Relaxed crystal structures

GeN2 (Pa-3), relaxed in r2SCAN:
{"group": "Pa-3", "cell": {"a": 4.678}, "sites": [["Ge", "4a", 0, 0, 0], ["N", "8c", 0.4103, 0.4103, 0.4103]]}

Sc3GeN2 (C2/m), relaxed in r2SCAN:
{"group": "C2/m", "cell": {"a": 14.134, "b": 3.188, "c": 8.124, "beta": 95.03}, "sites": [["Sc", "4i", 0.3435, 0, 0.029], ["Sc", "4i", 0.2084, 0, 0.3321], ["Sc", "4i", 0.1079, 0, 0.6342], ["Ge", "4i", 0.026, 0, 0.1513], ["N", "4i", 0.2248, 0, 0.8295], ["N", "4i", 0.3409, 0, 0.4963]]}

Sc3GeN2 (P21/m), no spin, relaxed in r2SCAN:
{"group": "P2_1/m", "cell": {"a": 7.061, "b": 3.2, "c": 8.007, "beta": 90.01}, "sites": [["Sc", "2e", 0.079, 0.25, 0.1578], ["Sc", "2e", 0.301, 0.25, 0.8391], ["Sc", "2e", 0.8241, 0.25, 0.4864], ["Ge", "2e", 0.4436, 0.25, 0.3565], ["N", "2e", 0.0548, 0.25, 0.6691], ["N", "2e", 0.8121, 0.25, 0.0166]]}
